Relaxed structures: P-6m2 InSe(0001) on P-3m1 CaMg2N2(0001)

3 cells of InSe(0001) on 4 of CaMg2N2(0001), with [1-100] along [11-20]; the film is strained by +1.1% and +1.1% in the plane and −0.6% along its normal. The learned potential PET-MAD placed the film on the substrate, for up to three pairs of terminations. DFT then relaxed up to 6 Å on each side of the interface, with the rest of the substrate held and the rest of the film rigid, and the same atoms of each slab alone.

The strained slab of P-6m2 InSe(0001) alone (24 In and 24 Se atoms), relaxed in r2SCAN+rVV10:
48
Lattice="7.0463 0 0 -3.5231 6.1023 0 0 0 44.8" pbc="T T F"
Se 4.316 1.372 7.162
Se 0.794 3.406 7.162
Se -2.728 5.441 7.161
In -0.382 1.372 8.409
In 3.143 3.407 8.41
In -0.381 5.44 8.409
In -0.387 1.377 11.206
In 3.136 3.411 11.207
In -0.387 5.445 11.207
Se 4.311 1.377 12.449
Se 0.787 3.411 12.449
Se -2.736 5.446 12.449
Se -0.385 1.381 15.565
Se 3.138 3.415 15.565
Se -0.385 5.449 15.565
In 1.964 1.381 16.809
In -1.559 3.415 16.809
In 1.964 5.449 16.809
In 1.963 1.376 19.6
In -1.56 3.41 19.6
In 1.963 5.444 19.6
Se -0.386 1.376 20.845
Se 3.138 3.41 20.845
Se -0.386 5.444 20.845
Se 4.312 1.381 23.96
Se 0.789 3.416 23.96
Se -2.735 5.45 23.96
In -0.386 1.381 25.204
In 3.137 3.416 25.204
In -0.386 5.45 25.204
In -0.387 1.377 27.994
In 3.136 3.411 27.994
In -0.387 5.445 27.994
Se 4.311 1.377 29.239
Se 0.787 3.411 29.239
Se -2.736 5.446 29.239
Se -0.385 1.381 32.355
Se 3.138 3.415 32.355
Se -0.385 5.449 32.355
In 1.964 1.381 33.6
In -1.559 3.415 33.6
In 1.964 5.449 33.6
In 1.97 1.376 36.391
In -1.553 3.41 36.391
In 1.97 5.444 36.391
Se -0.378 1.377 37.639
Se 3.145 3.411 37.639
Se -0.378 5.445 37.639
